Relaxed structures: P-6m2 GaSe(0001) on Pm-3m SrTiO3(100)

6 cells of GaSe(0001) on 5 of SrTiO3(100), with [1-210] along [010]; the film is strained by +3.8% and −0.1% in the plane and −1.1% along its normal. The learned potential PET-MAD placed the film on the substrate, for up to three pairs of terminations. DFT then relaxed up to 6 Å on each side of the interface, with the rest of the substrate held and the rest of the film rigid, and the same atoms of each slab alone.

The interface (48 Ga, 75 O, 48 Se, 25 Sr and 25 Ti atoms), relaxed in r2SCAN+rVV10:
221
Lattice="3.902 0 0 0 19.5099 0 0 0 64" pbc="T T F"
O 1.989 0.034 7.449
O 1.989 3.936 7.449
O 1.989 7.838 7.449
O 1.989 11.74 7.449
O 1.989 15.642 7.449
Ti 1.89 1.905 7.543
O 0.046 1.979 7.455
Ti 1.89 5.807 7.543
O 0.046 5.881 7.455
Ti 1.89 9.709 7.543
O 0.046 9.783 7.455
Ti 1.89 13.611 7.543
O 0.046 13.685 7.455
Ti 1.89 17.513 7.543
O 0.046 17.587 7.455
Sr 3.867 3.886 9.283
Sr 3.867 7.788 9.283
Sr 3.867 11.69 9.283
Sr 3.867 15.592 9.283
Sr 3.867 19.494 9.283
O 1.97 1.957 9.383
O 1.97 5.859 9.383
O 1.97 9.761 9.383
O 1.97 13.663 9.383
O 1.97 17.565 9.383
O 1.979 0 11.334
O 0.022 1.952 11.334
O 1.979 3.902 11.334
O 0.022 5.854 11.334
O 1.979 7.804 11.334
O 0.022 9.755 11.334
O 1.979 11.706 11.334
O 0.022 13.657 11.334
O 1.979 15.608 11.334
O 0.022 17.559 11.334
Ti 1.908 1.948 11.351
Ti 1.908 5.85 11.351
Ti 1.908 9.752 11.351
Ti 1.908 13.654 11.351
Ti 1.908 17.556 11.351
Sr 0 0 13.273
O 1.951 1.951 13.273
Sr 0 3.902 13.273
O 1.951 5.853 13.273
Sr 0 7.804 13.273
O 1.951 9.755 13.273
Sr 0 11.706 13.273
O 1.951 13.657 13.273
Sr 0 15.608 13.273
O 1.951 17.559 13.273
O 1.951 0 15.224
O 0 1.951 15.224
Ti 1.951 1.951 15.224
O 1.951 3.902 15.224
O 0 5.853 15.224
Ti 1.951 5.853 15.224
O 1.951 7.804 15.224
O 0 9.755 15.224
Ti 1.951 9.755 15.224
O 1.951 11.706 15.224
O 0 13.657 15.224
Ti 1.951 13.657 15.224
O 1.951 15.608 15.224
O 0 17.559 15.224
Ti 1.951 17.559 15.224
Sr 0 0 17.175
O 1.951 1.951 17.175
Sr 0 3.902 17.175
O 1.951 5.853 17.175
Sr 0 7.804 17.175
O 1.951 9.755 17.175
Sr 0 11.706 17.175
O 1.951 13.657 17.175
Sr 0 15.608 17.175
O 1.951 17.559 17.175
O 1.951 0 19.126
O 0 1.951 19.126
Ti 1.951 1.951 19.126
O 1.951 3.902 19.126
O 0 5.853 19.126
Ti 1.951 5.853 19.126
O 1.951 7.804 19.126
O 0 9.755 19.126
Ti 1.951 9.755 19.126
O 1.951 11.706 19.126
O 0 13.657 19.126
Ti 1.951 13.657 19.126
O 1.951 15.608 19.126
O 0 17.559 19.126
Ti 1.951 17.559 19.126
Sr 3.9 0 21.028
Sr 3.901 3.9 21.03
Sr 3.901 7.802 21.031
Sr 3.901 11.707 21.031
Sr 3.901 15.61 21.029
O 1.949 1.953 21.062
O 1.958 5.855 21.065
O 1.941 9.755 21.065
O 1.958 13.656 21.064
O 1.949 17.557 21.062
O 1.948 0 23.013
O 3.899 1.953 23.025
O 1.953 3.901 23.023
O 0.009 5.855 23.028
O 1.95 7.803 23.033
O 3.889 9.755 23.027
O 1.95 11.707 23.032
O 0.009 13.655 23.028
O 1.953 15.609 23.023
O 3.899 17.557 23.025
Ti 1.947 1.949 23.072
Ti 1.95 5.85 23.073
Ti 1.947 9.755 23.072
Ti 1.95 13.659 23.073
Ti 1.947 17.56 23.072
Sr 3.901 -0.001 24.771
Sr 3.896 3.899 24.777
Sr 0 7.802 24.781
Sr 3.901 11.708 24.781
Sr 3.896 15.61 24.777
O 1.942 1.94 24.972
O 1.982 5.839 24.975
O 1.909 9.756 24.974
O 1.982 13.672 24.975
O 1.941 17.57 24.972
Se 0.906 0.003 28.049
Se 2.859 3.278 28.042
Se 0.892 6.533 28.043
Se 2.876 9.761 28.041
Se 0.891 12.985 28.039
Se 2.86 16.237 28.04
Ga 2.865 1.083 29.165
Ga 0.897 4.346 29.175
Ga 2.857 7.581 29.188
Ga 0.91 10.8 29.188
Ga 2.854 14.04 29.17
Ga 0.9 17.308 29.163
Ga 2.852 1.068 31.608
Ga 0.908 4.323 31.612
Ga 2.85 7.57 31.615
Ga 0.91 10.816 31.614
Ga 2.85 14.063 31.607
Ga 0.908 17.318 31.606
Se 0.904 0.004 32.733
Se 2.855 3.255 32.733
Se 0.904 6.507 32.733
Se 2.855 9.759 32.733
Se 0.904 13.01 32.733
Se 2.855 16.262 32.733
Se 2.857 1.075 35.972
Se 0.906 4.327 35.972
Se 2.857 7.578 35.972
Se 0.906 10.83 35.972
Se 2.857 14.082 35.972
Se 0.906 17.333 35.972
Ga 0.905 2.138 37.1
Ga 2.856 5.389 37.1
Ga 0.905 8.641 37.1
Ga 2.856 11.893 37.1
Ga 0.905 15.144 37.1
Ga 2.856 18.396 37.1
Ga 0.906 2.134 39.533
Ga 2.857 5.386 39.533
Ga 0.906 8.638 39.533
Ga 2.857 11.889 39.533
Ga 0.906 15.141 39.533
Ga 2.857 18.393 39.533
Se 2.857 1.072 40.66
Se 0.906 4.323 40.66
Se 2.857 7.575 40.66
Se 0.906 10.827 40.66
Se 2.857 14.078 40.66
Se 0.906 17.33 40.66
Se 0.904 0.008 43.902
Se 2.855 3.259 43.902
Se 0.904 6.511 43.902
Se 2.855 9.763 43.902
Se 0.904 13.014 43.902
Se 2.855 16.266 43.902
Ga 2.854 1.069 45.03
Ga 0.903 4.32 45.03
Ga 2.854 7.572 45.03
Ga 0.903 10.824 45.03
Ga 2.854 14.075 45.03
Ga 0.903 17.327 45.03
Ga 2.856 1.065 47.464
Ga 0.905 4.317 47.464
Ga 2.856 7.568 47.464
Ga 0.905 10.82 47.464
Ga 2.856 14.072 47.464
Ga 0.905 17.323 47.464
Se 0.904 0.004 48.593
Se 2.855 3.255 48.593
Se 0.904 6.507 48.593
Se 2.855 9.759 48.593
Se 0.904 13.01 48.593
Se 2.855 16.262 48.593
Se 2.857 1.075 51.832
Se 0.906 4.327 51.832
Se 2.857 7.578 51.832
Se 0.906 10.83 51.832
Se 2.857 14.082 51.832
Se 0.906 17.333 51.832
Ga 0.906 2.135 52.961
Ga 2.857 5.387 52.961
Ga 0.906 8.639 52.961
Ga 2.857 11.89 52.961
Ga 0.906 15.142 52.961
Ga 2.857 18.394 52.961
Ga 0.907 2.135 55.404
Ga 2.858 5.386 55.404
Ga 0.907 8.638 55.404
Ga 2.858 11.89 55.404
Ga 0.907 15.141 55.404
Ga 2.858 18.393 55.404
Se 2.859 1.073 56.535
Se 0.908 4.325 56.535
Se 2.859 7.577 56.535
Se 0.908 10.828 56.535
Se 2.859 14.08 56.535
Se 0.908 17.332 56.535

The strained slab of P-6m2 GaSe(0001) alone (48 Ga and 48 Se atoms), relaxed in r2SCAN+rVV10:
96
Lattice="3.902 0 0 0 19.5099 0 0 0 43.2" pbc="T T F"
Se 0.902 0.005 7.347
Se 2.853 3.257 7.347
Se 0.902 6.508 7.347
Se 2.853 9.76 7.347
Se 0.902 13.011 7.347
Se 2.853 16.263 7.347
Ga 2.851 1.066 8.479
Ga 0.9 4.318 8.479
Ga 2.851 7.57 8.479
Ga 0.9 10.821 8.479
Ga 2.851 14.073 8.479
Ga 0.9 17.325 8.479
Ga 2.85 1.066 10.92
Ga 0.899 4.317 10.92
Ga 2.85 7.569 10.92
Ga 0.899 10.821 10.92
Ga 2.85 14.072 10.92
Ga 0.899 17.324 10.92
Se 0.9 0.006 12.051
Se 2.851 3.258 12.051
Se 0.9 6.509 12.051
Se 2.851 9.761 12.051
Se 0.9 13.012 12.051
Se 2.851 16.264 12.051
Se 2.852 1.077 15.29
Se 0.901 4.329 15.29
Se 2.852 7.581 15.29
Se 0.901 10.832 15.29
Se 2.852 14.084 15.29
Se 0.901 17.335 15.29
Ga 0.9 2.14 16.418
Ga 2.851 5.391 16.418
Ga 0.9 8.643 16.418
Ga 2.851 11.895 16.418
Ga 0.9 15.146 16.418
Ga 2.851 18.398 16.418
Ga 0.902 2.137 18.851
Ga 2.853 5.388 18.851
Ga 0.902 8.64 18.851
Ga 2.853 11.892 18.851
Ga 0.902 15.143 18.851
Ga 2.853 18.395 18.851
Se 2.853 1.074 19.978
Se 0.902 4.325 19.978
Se 2.853 7.577 19.978
Se 0.902 10.829 19.978
Se 2.853 14.081 19.978
Se 0.902 17.332 19.978
Se 0.899 0.01 23.22
Se 2.85 3.262 23.22
Se 0.899 6.513 23.22
Se 2.85 9.765 23.22
Se 0.899 13.017 23.22
Se 2.85 16.268 23.22
Ga 2.849 1.071 24.349
Ga 0.898 4.323 24.349
Ga 2.849 7.574 24.349
Ga 0.898 10.826 24.349
Ga 2.849 14.078 24.349
Ga 0.898 17.329 24.349
Ga 2.851 1.067 26.783
Ga 0.9 4.319 26.783
Ga 2.851 7.571 26.783
Ga 0.9 10.822 26.783
Ga 2.851 14.074 26.783
Ga 0.9 17.326 26.783
Se 0.9 0.006 27.911
Se 2.851 3.258 27.911
Se 0.9 6.509 27.911
Se 2.851 9.761 27.911
Se 0.9 13.012 27.911
Se 2.851 16.264 27.911
Se 2.852 1.077 31.15
Se 0.901 4.329 31.15
Se 2.852 7.581 31.15
Se 0.901 10.832 31.15
Se 2.852 14.084 31.15
Se 0.901 17.335 31.15
Ga 0.901 2.138 32.279
Ga 2.852 5.389 32.279
Ga 0.901 8.641 32.279
Ga 2.852 11.893 32.279
Ga 0.901 15.144 32.279
Ga 2.852 18.396 32.279
Ga 0.902 2.137 34.722
Ga 2.853 5.389 34.722
Ga 0.902 8.64 34.722
Ga 2.853 11.892 34.722
Ga 0.902 15.143 34.722
Ga 2.853 18.395 34.722
Se 2.854 1.076 35.853
Se 0.903 4.327 35.853
Se 2.854 7.579 35.853
Se 0.903 10.831 35.853
Se 2.854 14.082 35.853
Se 0.903 17.334 35.853

The interface (48 Ga, 75 O, 48 Se, 25 Sr and 25 Ti atoms), relaxed in r2SCAN+rVV10:
221
Lattice="3.902 0 0 0 19.5099 0 0 0 64" pbc="T T F"
O 1.989 0.034 7.447
O 1.989 3.936 7.447
O 1.989 7.838 7.447
O 1.989 11.74 7.447
O 1.989 15.642 7.447
Ti 1.89 1.905 7.541
O 0.046 1.979 7.453
Ti 1.89 5.807 7.541
O 0.046 5.881 7.453
Ti 1.89 9.709 7.541
O 0.046 9.783 7.453
Ti 1.89 13.611 7.541
O 0.046 13.685 7.453
Ti 1.89 17.513 7.541
O 0.046 17.587 7.453
Sr 3.867 3.886 9.281
Sr 3.867 7.788 9.281
Sr 3.867 11.69 9.281
Sr 3.867 15.592 9.281
Sr 3.867 19.494 9.281
O 1.97 1.957 9.381
O 1.97 5.859 9.381
O 1.97 9.761 9.381
O 1.97 13.663 9.381
O 1.97 17.565 9.381
O 1.979 0 11.332
Ti 1.908 1.948 11.349
O 0.022 1.952 11.332
O 1.979 3.902 11.332
Ti 1.908 5.85 11.349
O 0.022 5.854 11.332
O 1.979 7.804 11.332
O 0.022 9.755 11.332
Ti 1.908 9.752 11.349
O 1.979 11.706 11.332
O 0.022 13.657 11.332
Ti 1.908 13.654 11.349
O 1.979 15.608 11.332
O 0.022 17.559 11.332
Ti 1.908 17.556 11.349
Sr 0 0 13.271
O 1.951 1.951 13.271
Sr 0 3.902 13.271
O 1.951 5.853 13.271
Sr 0 7.804 13.271
O 1.951 9.755 13.271
Sr 0 11.706 13.271
O 1.951 13.657 13.271
Sr 0 15.608 13.271
O 1.951 17.559 13.271
O 1.951 0 15.222
O 0 1.951 15.222
Ti 1.951 1.951 15.222
O 1.951 3.902 15.222
O 0 5.853 15.222
Ti 1.951 5.853 15.222
O 1.951 7.804 15.222
O 0 9.755 15.222
Ti 1.951 9.755 15.222
O 1.951 11.706 15.222
O 0 13.657 15.222
Ti 1.951 13.657 15.222
O 1.951 15.608 15.222
O 0 17.559 15.222
Ti 1.951 17.559 15.222
Sr 0 0 17.173
O 1.951 1.951 17.173
Sr 0 3.902 17.173
O 1.951 5.853 17.173
Sr 0 7.804 17.173
O 1.951 9.755 17.173
Sr 0 11.706 17.173
O 1.951 13.657 17.173
Sr 0 15.608 17.173
O 1.951 17.559 17.173
O 1.951 0 19.124
O 0 1.951 19.124
Ti 1.951 1.951 19.124
O 1.951 3.902 19.124
O 0 5.853 19.124
Ti 1.951 5.853 19.124
O 1.951 7.804 19.124
O 0 9.755 19.124
Ti 1.951 9.755 19.124
O 1.951 11.706 19.124
O 0 13.657 19.124
Ti 1.951 13.657 19.124
O 1.951 15.608 19.124
O 0 17.559 19.124
Ti 1.951 17.559 19.124
Sr 3.901 0.002 21.03
Sr 3.901 3.904 21.028
Sr 3.9 7.804 21.027
Sr 3.901 11.704 21.028
Sr 3.901 15.607 21.03
O 1.958 1.95 21.062
O 1.949 5.851 21.06
O 1.948 9.757 21.06
O 1.958 13.658 21.063
O 1.941 17.559 21.063
O 1.949 0.001 23.029
O 0.008 1.95 23.026
O 1.952 3.903 23.021
O 3.899 5.851 23.023
O 1.948 7.804 23.01
O 3.898 9.757 23.023
O 1.952 11.705 23.023
O 0.009 13.659 23.026
O 1.949 15.607 23.031
O 3.889 17.559 23.025
Ti 1.949 1.954 23.072
Ti 1.948 5.855 23.07
Ti 1.947 9.754 23.07
Ti 1.949 13.655 23.072
Ti 1.948 17.56 23.071
Sr 3.901 0.004 24.779
Sr 3.895 3.905 24.775
Sr 3.901 7.804 24.769
Sr 3.895 11.704 24.776
Sr 3.901 15.606 24.779
O 1.981 1.965 24.974
O 1.941 5.863 24.971
O 1.94 9.742 24.971
O 1.982 13.644 24.974
O 1.908 17.561 24.972
Se 0.861 1.24 28.042
Se 2.828 4.494 28.04
Se 2.828 11.045 28.041
Se 0.86 14.297 28.044
Se 2.844 17.523 28.046
Se 0.872 7.771 28.051
Ga 2.823 2.298 29.17
Ga 0.868 5.566 29.164
Ga 2.831 8.852 29.166
Ga 0.865 12.109 29.178
Ga 2.825 15.343 29.19
Ga 0.878 18.564 29.191
Ga 2.819 2.321 31.606
Ga 0.876 5.577 31.606
Ga 2.82 8.836 31.608
Ga 0.877 12.091 31.612
Ga 2.818 15.338 31.616
Ga 0.878 18.584 31.616
Se 0.873 1.268 32.731
Se 2.824 4.52 32.731
Se 0.873 7.772 32.731
Se 2.824 11.023 32.731
Se 0.873 14.275 32.731
Se 2.824 17.527 32.731
Se 2.821 0.204 35.973
Se 0.871 3.456 35.973
Se 2.821 6.708 35.973
Se 0.871 9.959 35.973
Se 2.821 13.211 35.973
Se 0.871 16.463 35.973
Ga 0.87 1.266 37.102
Ga 2.821 4.517 37.102
Ga 0.87 7.769 37.102
Ga 2.821 11.02 37.102
Ga 0.87 14.272 37.102
Ga 2.821 17.524 37.102
Ga 0.871 1.262 39.536
Ga 2.822 4.514 39.536
Ga 0.871 7.765 39.536
Ga 2.822 11.017 39.536
Ga 0.871 14.268 39.536
Ga 2.822 17.52 39.536
Se 2.822 0.201 40.664
Se 0.871 3.452 40.664
Se 2.822 6.704 40.664
Se 0.871 9.956 40.664
Se 2.822 13.207 40.664
Se 0.871 16.459 40.664
Se 0.873 1.272 43.903
Se 2.824 4.524 43.903
Se 0.873 7.775 43.903
Se 2.824 11.027 43.903
Se 0.873 14.278 43.903
Se 2.824 17.53 43.903
Ga 2.822 2.334 45.031
Ga 0.871 5.586 45.031
Ga 2.822 8.838 45.031
Ga 0.871 12.089 45.031
Ga 2.822 15.341 45.031
Ga 0.871 18.593 45.031
Ga 2.824 2.331 47.464
Ga 0.873 5.583 47.464
Ga 2.824 8.835 47.464
Ga 0.873 12.086 47.464
Ga 2.824 15.338 47.464
Ga 0.873 18.59 47.464
Se 0.873 1.268 48.591
Se 2.824 4.52 48.591
Se 0.873 7.772 48.591
Se 2.824 11.023 48.591
Se 0.873 14.275 48.591
Se 2.824 17.527 48.591
Se 2.821 0.204 51.833
Se 0.871 3.456 51.833
Se 2.821 6.708 51.833
Se 0.871 9.959 51.833
Se 2.821 13.211 51.833
Se 0.871 16.463 51.833
Ga 0.87 1.264 52.962
Ga 2.821 4.516 52.962
Ga 0.87 7.768 52.962
Ga 2.821 11.019 52.962
Ga 0.87 14.271 52.962
Ga 2.821 17.523 52.962
Ga 0.871 1.265 55.405
Ga 2.822 4.517 55.405
Ga 0.871 7.769 55.405
Ga 2.822 11.02 55.405
Ga 0.871 14.272 55.405
Ga 2.822 17.524 55.405
Se 2.823 0.204 56.537
Se 0.872 3.456 56.537
Se 2.823 6.707 56.537
Se 0.872 9.959 56.537
Se 2.823 13.211 56.537
Se 0.872 16.462 56.537

The strained slab of P-6m2 GaSe(0001) alone (48 Ga and 48 Se atoms), relaxed in r2SCAN+rVV10:
96
Lattice="3.902 0 0 0 19.5099 0 0 0 43.2" pbc="T T F"
Se 0.867 1.266 7.346
Se 2.818 4.518 7.346
Se 0.867 7.77 7.346
Se 2.818 11.021 7.346
Se 0.867 14.273 7.346
Se 2.818 17.525 7.346
Ga 2.817 2.328 8.477
Ga 0.866 5.58 8.477
Ga 2.817 8.831 8.477
Ga 0.866 12.083 8.477
Ga 2.817 15.335 8.477
Ga 0.866 18.586 8.477
Ga 2.815 2.328 10.918
Ga 0.864 5.58 10.918
Ga 2.815 8.832 10.918
Ga 0.864 12.083 10.918
Ga 2.815 15.335 10.918
Ga 0.864 18.587 10.918
Se 0.865 1.268 12.048
Se 2.816 4.52 12.048
Se 0.865 7.772 12.048
Se 2.816 11.023 12.048
Se 0.865 14.275 12.048
Se 2.816 17.527 12.048
Se 2.813 0.204 15.29
Se 0.862 3.456 15.29
Se 2.813 6.708 15.29
Se 0.862 9.959 15.29
Se 2.813 13.211 15.29
Se 0.862 16.463 15.29
Ga 0.861 1.265 16.419
Ga 2.812 4.517 16.419
Ga 0.861 7.769 16.419
Ga 2.812 11.02 16.419
Ga 0.861 14.272 16.419
Ga 2.812 17.524 16.419
Ga 0.863 1.262 18.852
Ga 2.814 4.513 18.852
Ga 0.863 7.765 18.852
Ga 2.814 11.017 18.852
Ga 0.863 14.268 18.852
Ga 2.814 17.52 18.852
Se 2.814 0.2 19.981
Se 0.863 3.452 19.981
Se 2.814 6.704 19.981
Se 0.863 9.955 19.981
Se 2.814 13.207 19.981
Se 0.863 16.459 19.981
Se 0.864 1.272 23.22
Se 2.815 4.523 23.22
Se 0.864 7.775 23.22
Se 2.815 11.027 23.22
Se 0.864 14.278 23.22
Se 2.815 17.53 23.22
Ga 2.814 2.334 24.348
Ga 0.863 5.586 24.348
Ga 2.814 8.838 24.348
Ga 0.863 12.089 24.348
Ga 2.814 15.341 24.348
Ga 0.863 18.593 24.348
Ga 2.816 2.331 26.781
Ga 0.865 5.583 26.781
Ga 2.816 8.834 26.781
Ga 0.865 12.086 26.781
Ga 2.816 15.338 26.781
Ga 0.865 18.589 26.781
Se 0.865 1.268 27.908
Se 2.816 4.52 27.908
Se 0.865 7.772 27.908
Se 2.816 11.023 27.908
Se 0.865 14.275 27.908
Se 2.816 17.527 27.908
Se 2.813 0.204 31.15
Se 0.862 3.456 31.15
Se 2.813 6.708 31.15
Se 0.862 9.959 31.15
Se 2.813 13.211 31.15
Se 0.862 16.463 31.15
Ga 0.862 1.264 32.279
Ga 2.813 4.516 32.279
Ga 0.862 7.768 32.279
Ga 2.813 11.019 32.279
Ga 0.862 14.271 32.279
Ga 2.813 17.523 32.279
Ga 0.863 1.265 34.722
Ga 2.814 4.517 34.722
Ga 0.863 7.768 34.722
Ga 2.814 11.02 34.722
Ga 0.863 14.272 34.722
Ga 2.814 17.523 34.722
Se 2.815 0.204 35.854
Se 0.864 3.456 35.854
Se 2.815 6.707 35.854
Se 0.864 9.959 35.854
Se 2.815 13.21 35.854
Se 0.864 16.462 35.854
